Relaxed structures from a DFT study of these cases:
- HfCl4 adsorbed on a full inhibitor layer of (dimethylamino)trimethylsilane (bound by SiMe3(NMe2) → SiC5H14N* + ½ H2; 1.8 per nm²) on bare Pt(111)
- the reaction [C5H14NSi]* + HfCl4 → Cl* + [C5H14NSi]HfCl3* at a full inhibitor layer of (dimethylamino)trimethylsilane (bound by SiMe3(NMe2) → SiC5H14N* + ½ H2; 1.8 per nm²) on bare Pt(111)
- the reaction HfCl4 → HfCl3* + Cl* at a full inhibitor layer of (dimethylamino)trimethylsilane (bound by SiMe3(NMe2) → SiC5H14N* + ½ H2; 1.8 per nm²) on bare Pt(111)
- HfCl4 adsorbed on a full inhibitor layer of (dimethylamino)trimethylsilane (bound by SiMe3(NMe2) → SiC5H14N* + ½ H2; 1.8 per nm²), less one molecule per cell, on bare Pt(111)
- the reaction HfCl4 → HfCl3* + Cl* at a full inhibitor layer of (dimethylamino)trimethylsilane (bound by SiMe3(NMe2) → SiC5H14N* + ½ H2; 1.8 per nm²), less one molecule per cell, on bare Pt(111)

They can include metastable forms and reference structures, such as a clean host or a free molecule. Learned potentials proposed many of the starting structures, and made any amorphous part.

A slab (C15Cl4H42HfN3Pt100Si3), relaxed in r2SCAN+rVV10 with the first 50 atoms held:
168
Lattice="13.878 0 0 -6.939 12.0187 0 0 0 27.5" pbc="T T F"
Pt 0 1.602 6
Pt 2.776 1.602 6
Pt 5.551 1.602 6
Pt 8.327 1.602 6
Pt 11.102 1.602 6
Pt -1.388 4.006 6
Pt 1.388 4.006 6
Pt 4.163 4.006 6
Pt 6.939 4.006 6
Pt 9.715 4.006 6
Pt -2.776 6.41 6
Pt 0 6.41 6
Pt 2.776 6.41 6
Pt 5.551 6.41 6
Pt 8.327 6.41 6
Pt -4.163 8.814 6
Pt -1.388 8.814 6
Pt 1.388 8.814 6
Pt 4.163 8.814 6
Pt 6.939 8.814 6
Pt -5.551 11.217 6
Pt -2.776 11.217 6
Pt 0 11.217 6
Pt 2.776 11.217 6
Pt 5.551 11.217 6
Pt 1.388 0.801 8.266
Pt 4.163 0.801 8.266
Pt 6.939 0.801 8.266
Pt 9.715 0.801 8.266
Pt 12.49 0.801 8.266
Pt 0 3.205 8.266
Pt 2.776 3.205 8.266
Pt 5.551 3.205 8.266
Pt 8.327 3.205 8.266
Pt 11.102 3.205 8.266
Pt -1.388 5.609 8.266
Pt 1.388 5.609 8.266
Pt 4.163 5.609 8.266
Pt 6.939 5.609 8.266
Pt 9.715 5.609 8.266
Pt -2.776 8.012 8.266
Pt 0 8.012 8.266
Pt 2.776 8.012 8.266
Pt 5.551 8.012 8.266
Pt 8.327 8.012 8.266
Pt -4.163 10.416 8.266
Pt -1.388 10.416 8.266
Pt 1.388 10.416 8.266
Pt 4.163 10.416 8.266
Pt 6.939 10.416 8.266
Pt 0.011 0.025 10.516
Pt 2.785 0.006 10.486
Pt -1.377 2.388 10.524
Pt 4.165 2.392 10.489
Pt 6.957 2.403 10.48
Pt 9.719 2.4 10.476
Pt -2.753 4.809 10.483
Pt 0.028 4.792 10.549
Pt 2.75 4.783 10.544
Pt 5.544 4.806 10.486
Pt 8.34 4.842 10.533
Pt -1.38 7.207 10.475
Pt 1.402 7.226 10.486
Pt 4.173 7.211 10.483
Pt -5.534 9.613 10.534
Pt -2.795 9.591 10.513
Pt 0.008 9.63 10.542
Pt 2.793 9.636 10.538
Pt 5.575 9.612 10.488
Pt -1.349 11.998 10.537
Pt 4.146 12.006 10.521
Pt 1.367 2.414 10.603
Pt 6.964 7.199 10.56
Pt 9.694 7.219 10.592
Pt 1.39 11.985 10.598
Pt 9.735 3.995 12.743
Pt -1.376 8.802 12.742
Pt -2.764 11.214 12.741
Pt 2.816 1.578 12.773
Pt 5.569 1.62 12.763
Pt 8.343 1.627 12.76
Pt 11.104 1.611 12.755
Pt -1.396 4.012 12.771
Pt 4.2 4.001 12.766
Pt 6.945 4.001 12.751
Pt -2.735 6.404 12.762
Pt 0.019 6.43 12.75
Pt 2.798 6.414 12.767
Pt 5.538 6.405 12.777
Pt 1.435 8.788 12.774
Pt 4.187 8.797 12.783
Pt 6.931 8.829 12.78
Pt -5.545 11.221 12.771
Pt 5.574 11.21 12.751
Pt -0.015 1.586 12.965
Pt 1.414 3.979 12.996
Pt 8.334 6.409 12.993
Pt -4.145 8.833 12.959
Pt 0.038 11.222 12.989
Pt 2.826 11.22 12.974
C -0.288 1.559 15.005
C -4.048 8.917 15.01
C 2.979 11.242 15.027
H 3.259 1.452 15.129
H 7.837 2.179 15.075
H 9.513 4.486 15.13
H 6.183 8.585 15.143
H -0.944 9.229 15.118
H 12.619 2.02 15.223
N 1.42 4.056 15.203
H 0.551 5.985 15.17
N 8.376 6.271 15.197
N -0.032 11.136 15.193
H 13.53 0.512 15.33
H 3.531 3.893 15.345
H 7.115 4.581 15.332
H 2.908 5.547 15.291
H -3.407 5.959 15.345
H -3.055 8.564 15.311
H -4.126 9.968 15.317
H 3.209 10.217 15.334
H -2.13 11.346 15.293
H 3.843 11.862 15.3
H 5.702 0.853 15.357
H -0.607 4.66 15.377
H 6.263 6.13 15.361
H 0.805 9.192 15.369
C 9.541 5.461 15.632
C -0.113 9.722 15.635
C 2.73 4.547 15.692
C 0.386 5.018 15.659
C 7.154 5.606 15.712
C -1.237 11.835 15.695
Si 1.071 2.401 15.923
Si 8.532 7.955 15.898
Si 1.484 11.887 15.899
C 2.658 1.434 16.048
C 8.241 1.719 15.986
C 6.833 8.713 16.016
H 9.234 2.151 16.15
H 2.403 0.386 16.239
H 6.921 9.786 16.21
H 0.447 5.149 16.746
H 9.509 5.309 16.717
H -0.279 9.674 16.717
H 7.601 2.003 16.828
H 2.729 4.594 16.791
H 7.172 5.585 16.811
Cl 3.262 7.897 16.76
H -1.269 11.796 16.793
H 3.277 1.793 16.875
H 6.341 8.247 16.88
C 0.491 2.687 17.689
H -0.507 3.127 17.739
H -3.723 7.456 17.749
C 9.107 7.755 17.678
C 1.551 11.323 17.694
H 1.72 10.248 17.783
H 0.442 1.71 18.18
H -4.868 8.729 18.17
H 2.381 11.84 18.183
H 1.171 3.308 18.278
H 8.508 7.048 18.256
H 0.647 11.562 18.26
Cl 5.176 10.792 18.494
Hf 4.229 8.693 18.694
Cl 5.765 7.154 19.471
Cl 2.606 8.776 20.323

A slab (C15Cl4H42HfN3Pt100Si3), relaxed in r2SCAN+rVV10 with the first 50 atoms held:
168
Lattice="13.878 0 0 -6.939 12.0187 0 0 0 27.5" pbc="T T F"
Pt 0 1.602 6
Pt 2.776 1.602 6
Pt 5.551 1.602 6
Pt 8.327 1.602 6
Pt 11.102 1.602 6
Pt -1.388 4.006 6
Pt 1.388 4.006 6
Pt 4.163 4.006 6
Pt 6.939 4.006 6
Pt 9.715 4.006 6
Pt -2.776 6.41 6
Pt 0 6.41 6
Pt 2.776 6.41 6
Pt 5.551 6.41 6
Pt 8.327 6.41 6
Pt -4.163 8.814 6
Pt -1.388 8.814 6
Pt 1.388 8.814 6
Pt 4.163 8.814 6
Pt 6.939 8.814 6
Pt -5.551 11.217 6
Pt -2.776 11.217 6
Pt 0 11.217 6
Pt 2.776 11.217 6
Pt 5.551 11.217 6
Pt 1.388 0.801 8.266
Pt 4.163 0.801 8.266
Pt 6.939 0.801 8.266
Pt 9.715 0.801 8.266
Pt 12.49 0.801 8.266
Pt 0 3.205 8.266
Pt 2.776 3.205 8.266
Pt 5.551 3.205 8.266
Pt 8.327 3.205 8.266
Pt 11.102 3.205 8.266
Pt -1.388 5.609 8.266
Pt 1.388 5.609 8.266
Pt 4.163 5.609 8.266
Pt 6.939 5.609 8.266
Pt 9.715 5.609 8.266
Pt -2.776 8.012 8.266
Pt 0 8.012 8.266
Pt 2.776 8.012 8.266
Pt 5.551 8.012 8.266
Pt 8.327 8.012 8.266
Pt -4.163 10.416 8.266
Pt -1.388 10.416 8.266
Pt 1.388 10.416 8.266
Pt 4.163 10.416 8.266
Pt 6.939 10.416 8.266
Pt 0.015 0.023 10.519
Pt 2.788 0.003 10.486
Pt -1.372 2.384 10.528
Pt 4.168 2.39 10.489
Pt 6.962 2.402 10.48
Pt 9.724 2.396 10.477
Pt -2.749 4.804 10.484
Pt 0.03 4.789 10.549
Pt 2.753 4.78 10.546
Pt 5.547 4.803 10.487
Pt 8.343 4.84 10.534
Pt -1.377 7.204 10.475
Pt 1.405 7.222 10.487
Pt 4.175 7.209 10.484
Pt -5.529 9.61 10.537
Pt -2.791 9.587 10.512
Pt 0.013 9.629 10.541
Pt 2.798 9.633 10.539
Pt 5.579 9.611 10.49
Pt -1.345 11.996 10.535
Pt 4.151 12.003 10.523
Pt 1.37 2.413 10.605
Pt 6.966 7.199 10.555
Pt 9.696 7.214 10.594
Pt 1.395 11.982 10.597
Pt 9.743 3.988 12.746
Pt -1.365 8.796 12.74
Pt -2.754 11.208 12.74
Pt 2.823 1.573 12.772
Pt 5.578 1.614 12.761
Pt 8.351 1.622 12.76
Pt 11.114 1.603 12.762
Pt -1.389 4.003 12.774
Pt 4.206 3.995 12.768
Pt 6.952 3.997 12.753
Pt -2.726 6.395 12.765
Pt 0.026 6.423 12.752
Pt 2.805 6.407 12.767
Pt 5.547 6.398 12.773
Pt 1.443 8.781 12.773
Pt 4.194 8.79 12.785
Pt 6.94 8.823 12.78
Pt -5.534 11.214 12.774
Pt 5.583 11.206 12.757
Pt -0.004 1.578 12.976
Pt 1.417 3.974 13.001
Pt 8.348 6.404 12.994
Pt -4.13 8.825 12.958
Pt 0.05 11.216 12.987
Pt 2.835 11.214 12.976
C -0.235 1.536 15.021
C -3.993 8.887 15.007
C 2.983 11.221 15.028
H 3.335 1.557 15.093
H 7.854 2.184 15.072
H 9.455 4.463 15.126
H 6.267 8.692 15.126
H -0.923 9.219 15.112
N 1.399 4.073 15.21
H 0.423 5.952 15.161
N 8.367 6.278 15.202
N -0.023 11.132 15.191
H -0.265 0.485 15.341
H 12.665 1.972 15.26
H 7.051 4.63 15.332
H 2.808 5.641 15.283
H -3.006 8.502 15.288
H -4.036 9.936 15.325
H 3.195 10.191 15.333
H -2.12 11.351 15.269
H 3.856 11.825 15.307
H 5.718 0.851 15.364
H 3.514 4.022 15.369
H -0.659 4.566 15.382
H 10.451 5.907 15.369
H 6.25 6.208 15.363
H 0.824 9.193 15.384
C 9.504 5.431 15.639
C -0.1 9.719 15.636
C 2.677 4.638 15.701
C 0.314 4.98 15.659
C 7.122 5.653 15.713
C -1.229 11.829 15.689
Si 1.12 2.404 15.925
Si 8.572 7.956 15.903
Si 1.493 11.885 15.893
C 2.739 1.49 16.014
C 8.261 1.718 15.978
C 6.904 8.777 16.016
H 9.26 2.139 16.132
H 2.525 0.429 16.176
H 7.043 9.842 16.219
H 0.37 5.123 16.744
H 9.456 5.268 16.722
H -0.278 9.674 16.717
H 3.351 1.849 16.847
H 7.633 2.009 16.826
H 2.666 4.706 16.798
H 7.138 5.63 16.813
H -1.275 11.776 16.785
Cl 3.367 7.906 16.948
H 6.368 8.324 16.859
C 0.572 2.655 17.706
H -3.672 7.417 17.725
C 9.163 7.734 17.675
C 1.549 11.327 17.691
H -0.439 3.057 17.789
H 1.756 10.258 17.782
H 0.574 1.674 18.191
H -4.787 8.703 18.179
Cl 5.206 11.102 18.221
H 0.627 11.526 18.244
H 2.348 11.877 18.195
H 1.246 3.298 18.28
H 8.562 7.03 18.255
Hf 4.359 9.008 18.72
Cl 6.007 7.668 19.618
Cl 2.824 9.21 20.425

A slab (C15Cl4H42HfN3Pt100Si3), relaxed in r2SCAN+rVV10 with the first 50 atoms held:
168
Lattice="13.878 0 0 -6.939 12.0187 0 0 0 27.5" pbc="T T F"
Pt 0 1.602 6
Pt 2.776 1.602 6
Pt 5.551 1.602 6
Pt 8.327 1.602 6
Pt 11.102 1.602 6
Pt -1.388 4.006 6
Pt 1.388 4.006 6
Pt 4.163 4.006 6
Pt 6.939 4.006 6
Pt 9.715 4.006 6
Pt -2.776 6.41 6
Pt 0 6.41 6
Pt 2.776 6.41 6
Pt 5.551 6.41 6
Pt 8.327 6.41 6
Pt -4.163 8.814 6
Pt -1.388 8.814 6
Pt 1.388 8.814 6
Pt 4.163 8.814 6
Pt 6.939 8.814 6
Pt -5.551 11.217 6
Pt -2.776 11.217 6
Pt 0 11.217 6
Pt 2.776 11.217 6
Pt 5.551 11.217 6
Pt 1.388 0.801 8.266
Pt 4.163 0.801 8.266
Pt 6.939 0.801 8.266
Pt 9.715 0.801 8.266
Pt 12.49 0.801 8.266
Pt 0 3.205 8.266
Pt 2.776 3.205 8.266
Pt 5.551 3.205 8.266
Pt 8.327 3.205 8.266
Pt 11.102 3.205 8.266
Pt -1.388 5.609 8.266
Pt 1.388 5.609 8.266
Pt 4.163 5.609 8.266
Pt 6.939 5.609 8.266
Pt 9.715 5.609 8.266
Pt -2.776 8.012 8.266
Pt 0 8.012 8.266
Pt 2.776 8.012 8.266
Pt 5.551 8.012 8.266
Pt 8.327 8.012 8.266
Pt -4.163 10.416 8.266
Pt -1.388 10.416 8.266
Pt 1.388 10.416 8.266
Pt 4.163 10.416 8.266
Pt 6.939 10.416 8.266
Pt -0.004 0.022 10.492
Pt 2.777 0.002 10.467
Pt 11.089 0.001 10.513
Pt -1.385 2.411 10.522
Pt 4.157 2.413 10.46
Pt 6.966 2.38 10.509
Pt 9.695 2.396 10.539
Pt -2.75 4.835 10.54
Pt 5.545 4.826 10.478
Pt 8.343 4.824 10.473
Pt 1.416 7.214 10.544
Pt 6.917 7.212 10.495
Pt -5.546 9.604 10.492
Pt -2.781 9.59 10.52
Pt 0.024 9.582 10.511
Pt 5.529 9.617 10.484
Pt -1.376 11.995 10.47
Pt 8.356 0.009 10.591
Pt 1.366 2.421 10.567
Pt 0.04 4.786 10.59
Pt 2.747 4.818 10.557
Pt -4.121 7.229 10.557
Pt -1.372 7.177 10.559
Pt 4.158 7.211 10.564
Pt 2.756 9.642 10.572
Pt 2.797 1.564 12.735
Pt 5.516 1.604 12.718
Pt 4.194 3.997 12.719
Pt 6.948 4.015 12.703
Pt 9.718 4.026 12.748
Pt 8.319 6.433 12.71
Pt 6.914 8.857 12.736
Pt -5.561 11.236 12.723
Pt -2.768 11.217 12.745
Pt -0.01 11.203 12.737
Pt 5.557 11.23 12.735
Pt 11.118 1.657 12.751
Pt -1.388 4.025 12.807
Pt 0.033 6.386 12.8
Pt -1.377 8.831 12.765
Pt 4.167 8.876 12.849
Pt 0 1.586 12.92
Pt 2.811 6.397 12.947
Pt 5.559 6.429 12.884
Pt 1.413 8.811 12.883
Pt -4.216 8.874 12.918
Pt 8.256 1.609 12.998
Pt -2.794 6.489 12.998
Pt 2.809 11.314 12.994
Pt 1.467 3.938 13.053
C -4.624 9.064 14.932
H 5.879 0.819 15.018
C -0.19 1.368 14.956
C 3.15 11.554 15.015
H 3.207 0.561 15.099
H 9.74 4.803 15.108
H 8.274 8.623 15.148
H -1.132 9.251 15.088
H 13.513 0.312 15.199
N 7.868 1.537 15.198
H -1.087 1.919 15.239
H 3.838 3.036 15.165
N 1.799 3.611 15.25
N -3.038 6.59 15.214
Hf 4.033 7.622 15.196
H -4.698 10.128 15.178
H 4.234 11.541 15.169
H 10.859 2.896 15.313
H 6.449 3.093 15.271
H 3.55 4.779 15.294
H 8.74 6.258 15.268
Cl 1.618 8.517 15.295
H 0.162 11.568 15.271
H 8.126 3.627 15.408
H -1.794 4.937 15.443
H 1.217 5.633 15.443
Cl 5.927 6.029 15.366
H -0.955 6.501 15.502
H 2.769 10.636 15.464
C 6.804 0.565 15.551
C 3.215 3.802 15.629
C 9.664 5.776 15.598
C 7.424 2.853 15.703
H -0.046 4.429 15.768
C -1.85 5.962 15.811
Si 1.261 1.979 15.909
C 1.002 4.67 15.905
Si -3.292 8.267 15.916
C 2.7 0.798 16.041
Si 9.414 0.959 15.976
C -1.694 9.202 16.029
Cl 5.395 9.338 16.129
C 10.53 2.421 16.242
H -1.947 10.232 16.303
H -4.65 11.883 16.44
H 6.614 0.604 16.629
H 3.324 3.769 16.721
H 9.637 5.636 16.685
H 3.44 1.163 16.757
H 11.411 2.067 16.785
H 7.331 2.831 16.797
H -1.032 8.795 16.798
H 10.043 3.168 16.872
H -1.92 5.947 16.908
H 1.239 4.733 16.97
Cl 3.327 6.779 17.351
C 9.001 0.334 17.695
C 0.721 2.251 17.688
H 8.957 7.666 17.732
C -3.899 8.045 17.679
H 1.447 11.451 17.684
H -0.174 2.867 17.78
H 0.491 1.269 18.111
H -3.894 9.034 18.147
H 9.944 0.07 18.184
H 8.511 1.084 18.321
H 1.504 2.694 18.309
H -3.256 7.404 18.288

A slab (C15Cl4H42HfN3Pt100Si3), relaxed in r2SCAN+rVV10 with the first 50 atoms held:
168
Lattice="13.878 0 0 -6.939 12.0187 0 0 0 27.5" pbc="T T F"
Pt 0 1.602 6
Pt 2.776 1.602 6
Pt 5.551 1.602 6
Pt 8.327 1.602 6
Pt 11.102 1.602 6
Pt -1.388 4.006 6
Pt 1.388 4.006 6
Pt 4.163 4.006 6
Pt 6.939 4.006 6
Pt 9.715 4.006 6
Pt -2.776 6.41 6
Pt 0 6.41 6
Pt 2.776 6.41 6
Pt 5.551 6.41 6
Pt 8.327 6.41 6
Pt -4.163 8.814 6
Pt -1.388 8.814 6
Pt 1.388 8.814 6
Pt 4.163 8.814 6
Pt 6.939 8.814 6
Pt -5.551 11.217 6
Pt -2.776 11.217 6
Pt 0 11.217 6
Pt 2.776 11.217 6
Pt 5.551 11.217 6
Pt 1.388 0.801 8.266
Pt 4.163 0.801 8.266
Pt 6.939 0.801 8.266
Pt 9.715 0.801 8.266
Pt 12.49 0.801 8.266
Pt 0 3.205 8.266
Pt 2.776 3.205 8.266
Pt 5.551 3.205 8.266
Pt 8.327 3.205 8.266
Pt 11.102 3.205 8.266
Pt -1.388 5.609 8.266
Pt 1.388 5.609 8.266
Pt 4.163 5.609 8.266
Pt 6.939 5.609 8.266
Pt 9.715 5.609 8.266
Pt -2.776 8.012 8.266
Pt 0 8.012 8.266
Pt 2.776 8.012 8.266
Pt 5.551 8.012 8.266
Pt 8.327 8.012 8.266
Pt -4.163 10.416 8.266
Pt -1.388 10.416 8.266
Pt 1.388 10.416 8.266
Pt 4.163 10.416 8.266
Pt 6.939 10.416 8.266
Pt -0.011 0.02 10.512
Pt 4.164 2.406 10.466
Pt 6.978 2.388 10.52
Pt 9.704 2.385 10.547
Pt 12.491 2.397 10.528
Pt -2.75 4.826 10.54
Pt 2.758 4.798 10.531
Pt 5.56 4.831 10.473
Pt 8.344 4.823 10.481
Pt -1.386 7.179 10.546
Pt 1.399 7.213 10.503
Pt 4.162 7.231 10.521
Pt 6.933 7.223 10.51
Pt -2.807 9.588 10.518
Pt 0.005 9.596 10.482
Pt 5.535 9.614 10.521
Pt 8.314 9.598 10.509
Pt -4.177 12.013 10.472
Pt -1.384 12.001 10.469
Pt 4.157 12.005 10.53
Pt 8.367 0.005 10.587
Pt 1.37 2.412 10.575
Pt 0.04 4.772 10.577
Pt -4.133 7.212 10.573
Pt 2.76 9.627 10.581
Pt 2.808 1.558 12.739
Pt 5.538 1.603 12.718
Pt 4.247 4.014 12.715
Pt 6.955 4.031 12.737
Pt 9.717 4.004 12.746
Pt -1.4 8.842 12.736
Pt -5.569 11.21 12.741
Pt -2.78 11.215 12.744
Pt -0.01 11.201 12.717
Pt 11.126 1.625 12.775
Pt -1.385 4.008 12.798
Pt 0.037 6.359 12.756
Pt 2.815 6.396 12.779
Pt 8.308 6.41 12.751
Pt 1.431 8.818 12.813
Pt 6.903 8.815 12.848
Pt 5.57 11.224 12.775
Pt 0.025 1.597 12.944
Pt 5.559 6.415 12.872
Pt -4.222 8.848 12.925
Pt 4.175 8.812 12.929
Pt 8.283 1.578 13.009
Pt 1.514 3.946 13.048
Pt -2.778 6.483 12.996
Pt 2.832 11.246 13
C -4.641 8.93 14.937
H 5.864 0.966 14.999
C -0.091 1.608 14.993
Cl 0.879 8.547 15.05
C 3.058 11.283 15.047
H 3.343 0.732 15.064
H 4.029 3.191 15.083
H 10.151 4.626 15.1
H 8.294 8.411 15.12
N 7.918 1.47 15.201
H -0.909 2.29 15.239
N 1.985 3.77 15.244
N -2.899 6.549 15.207
Hf 5.396 7.976 15.157
H -4.807 9.973 15.222
H 0.007 11.592 15.249
H 13.491 0.606 15.328
H 6.687 3.185 15.289
H 3.746 4.948 15.254
H 8.951 5.922 15.283
H -1.516 9.75 15.31
H 4.128 11.197 15.269
H 10.918 2.589 15.36
H -1.494 5.033 15.374
H 1.477 5.82 15.404
H -0.804 6.676 15.447
H 2.581 10.368 15.408
C 6.754 0.612 15.535
H 8.413 3.511 15.463
C 3.42 3.956 15.57
C 9.934 5.576 15.596
C 7.62 2.82 15.729
C -1.634 6.045 15.76
Si 1.412 2.152 15.91
H 0.204 4.669 15.869
C 1.264 4.876 15.909
Si 9.389 0.725 16.001
C 2.811 0.924 16.002
Si -3.333 8.176 15.972
Cl 6.618 6.186 16.174
C -1.939 9.364 16.238
C 10.619 2.087 16.285
Cl 6.264 9.884 16.29
H -4.578 11.994 16.315
H 6.559 0.659 16.612
Cl 3.551 7.621 16.561
H 11.509 1.645 16.738
H 3.562 3.89 16.658
H 9.94 5.422 16.681
H 3.539 1.217 16.764
H 7.506 2.787 16.821
H -2.412 10.202 16.766
H -1.68 6.007 16.859
H -1.128 8.985 16.859
H 10.225 2.831 16.981
H 1.579 4.961 16.954
H 8.901 7.267 17.639
H 1.279 11.26 17.637
C 8.879 0.108 17.695
C 0.908 2.438 17.696
C -4.025 7.797 17.673
H 0.025 3.072 17.8
H 0.665 1.462 18.128
H -4.206 8.759 18.162
H 2.851 11.801 18.207
H 8.409 0.87 18.321
H 1.71 2.868 18.302
H -3.332 7.241 18.31

A slab (C15Cl4H42HfN3Pt100Si3), relaxed in r2SCAN+rVV10 with the first 50 atoms held:
168
Lattice="13.878 0 0 -6.939 12.0187 0 0 0 27.5" pbc="T T F"
Pt 0 1.602 6
Pt 2.776 1.602 6
Pt 5.551 1.602 6
Pt 8.327 1.602 6
Pt 11.102 1.602 6
Pt -1.388 4.006 6
Pt 1.388 4.006 6
Pt 4.163 4.006 6
Pt 6.939 4.006 6
Pt 9.715 4.006 6
Pt -2.776 6.41 6
Pt 0 6.41 6
Pt 2.776 6.41 6
Pt 5.551 6.41 6
Pt 8.327 6.41 6
Pt -4.163 8.814 6
Pt -1.388 8.814 6
Pt 1.388 8.814 6
Pt 4.163 8.814 6
Pt 6.939 8.814 6
Pt -5.551 11.217 6
Pt -2.776 11.217 6
Pt 0 11.217 6
Pt 2.776 11.217 6
Pt 5.551 11.217 6
Pt 1.388 0.801 8.266
Pt 4.163 0.801 8.266
Pt 6.939 0.801 8.266
Pt 9.715 0.801 8.266
Pt 12.49 0.801 8.266
Pt 0 3.205 8.266
Pt 2.776 3.205 8.266
Pt 5.551 3.205 8.266
Pt 8.327 3.205 8.266
Pt 11.102 3.205 8.266
Pt -1.388 5.609 8.266
Pt 1.388 5.609 8.266
Pt 4.163 5.609 8.266
Pt 6.939 5.609 8.266
Pt 9.715 5.609 8.266
Pt -2.776 8.012 8.266
Pt 0 8.012 8.266
Pt 2.776 8.012 8.266
Pt 5.551 8.012 8.266
Pt 8.327 8.012 8.266
Pt -4.163 10.416 8.266
Pt -1.388 10.416 8.266
Pt 1.388 10.416 8.266
Pt 4.163 10.416 8.266
Pt 6.939 10.416 8.266
Pt -0.008 0.025 10.512
Pt 4.156 2.407 10.465
Pt 6.976 2.391 10.519
Pt 9.702 2.387 10.548
Pt 12.487 2.403 10.528
Pt -2.754 4.825 10.544
Pt 2.752 4.791 10.534
Pt 5.557 4.831 10.473
Pt 8.342 4.828 10.483
Pt 1.391 7.204 10.506
Pt 4.167 7.23 10.509
Pt 6.937 7.227 10.513
Pt -0.005 9.588 10.481
Pt 2.772 9.636 10.54
Pt 5.559 9.621 10.516
Pt 8.329 9.593 10.516
Pt -4.178 12.008 10.466
Pt -1.392 12.001 10.467
Pt 4.16 12.005 10.538
Pt 8.366 0.009 10.575
Pt 1.354 2.423 10.577
Pt 0.032 4.795 10.627
Pt -4.129 7.212 10.584
Pt -1.38 7.171 10.571
Pt -2.786 9.569 10.55
Pt 2.801 1.551 12.734
Pt 5.525 1.61 12.715
Pt 4.249 4.015 12.725
Pt 6.949 4.03 12.742
Pt 1.536 8.891 12.715
Pt -5.574 11.204 12.745
Pt -0.011 11.212 12.695
Pt 11.114 1.616 12.785
Pt -1.422 3.963 12.821
Pt 9.701 3.994 12.754
Pt 0.05 6.251 12.804
Pt 2.844 6.395 12.754
Pt 8.297 6.414 12.758
Pt -1.474 8.872 12.76
Pt -2.805 11.24 12.753
Pt 5.571 11.226 12.786
Pt 0.015 1.583 12.948
Pt 5.571 6.414 12.875
Pt 4.205 8.839 12.88
Pt 6.909 8.814 12.879
Pt 8.261 1.587 13.012
Pt -2.809 6.445 13.013
Pt -4.239 8.845 12.967
Pt 2.831 11.275 13.016
Pt 1.533 3.901 13.069
Cl 0.223 8.002 14.512
H 5.792 0.974 15.001
C -0.097 1.529 14.997
C -4.599 9.003 14.984
H 3.331 0.658 15.067
H 9.802 4.671 15.064
Hf 5.262 7.956 15.131
C 2.86 11.217 15.068
N 7.846 1.466 15.216
H 4 3.249 15.15
H 8.734 6.085 15.188
H 8.274 8.627 15.186
H -4.62 10.067 15.246
H -0.071 11.593 15.204
H 13.496 0.516 15.31
H -0.921 2.196 15.263
H 10.856 2.543 15.296
H 6.609 3.176 15.298
N 1.928 3.717 15.253
H 3.621 4.984 15.314
N -3.051 6.482 15.292
H 1.361 5.737 15.439
H 2.223 10.374 15.36
H 3.877 10.955 15.38
C 6.682 0.603 15.526
H 8.328 3.502 15.515
H -1.821 4.811 15.522
H -1.56 9.733 15.529
C 3.34 3.978 15.624
C 9.65 5.63 15.57
H 0.072 4.55 15.722
C 7.532 2.807 15.753
H -1.002 6.366 15.784
Si 1.402 2.08 15.912
C 1.118 4.776 15.887
C -1.919 5.813 15.95
Si 9.309 0.714 16.006
C 2.835 0.893 16.014
Si -3.39 8.128 16.051
C 10.575 2.052 16.233
Cl 6.32 6.144 16.285
Cl 3.2 7.765 16.278
Cl 6.156 9.814 16.324
C -1.919 9.211 16.416
H -4.516 11.976 16.408
H 6.486 0.62 16.605
H 9.543 5.455 16.647
H 3.585 1.251 16.725
H 11.47 1.604 16.671
H 3.452 3.916 16.715
H 7.395 2.76 16.842
H 10.206 2.808 16.932
H -1.08 8.715 16.905
H 1.326 4.827 16.961
H -2.101 5.718 17.029
H -2.31 9.963 17.111
H 8.699 7.337 17.628
C 8.826 0.163 17.733
C 0.89 2.343 17.701
C -4.191 7.791 17.715
H 1.202 11.332 17.731
H -0.011 2.949 17.806
H 0.673 1.357 18.123
H -4.322 8.758 18.209
H 2.801 11.856 18.239
H 8.388 0.962 18.337
H 1.677 2.79 18.315
H -3.578 7.174 18.379
